Relaxed crystal structures

BaHI (P4/nmm), relaxed in HSE06:
{"group": "P4/nmm", "origin": 2, "cell": {"a": 4.718, "c": 7.882}, "sites": [["Ba", "2c", 0.25, 0.25, 0.1714], ["H", "2a", 0.75, 0.25, 0], ["I", "2c", 0.25, 0.25, 0.6613]]}

Ba2Cd(BO3)2 (C2/m), relaxed in HSE06:
{"group": "C2/m", "cell": {"a": 9.695, "b": 5.353, "c": 6.627, "beta": 118.51}, "sites": [["Ba", "4i", 0.209, 0, 0.689], ["Cd", "2a", 0, 0, 0], ["B", "4i", 0.442, 0, 0.239], ["O", "4i", 0.2842, 0, 0.1686], ["O", "8j", 0.024, 0.2776, 0.2737]]}

BaF2 (Fm-3m), relaxed in HSE06:
{"group": "Fm-3m", "cell": {"a": 6.207}, "sites": [["Ba", "4a", 0, 0, 0], ["F", "8c", 0.25, 0.25, 0.25]]}

BaMg(BO3)F (P-6), relaxed in HSE06:
{"group": "P-6", "cell": {"a": 5.16, "c": 4.099}, "sites": [["Ba", "1a", 0, 0, 0], ["Mg", "1d", "1/3", "2/3", 0.5], ["B", "1f", "2/3", "1/3", 0.5], ["O", "3k", 0.391, 0.0763, 0.5], ["F", "1c", "1/3", "2/3", 0]]}
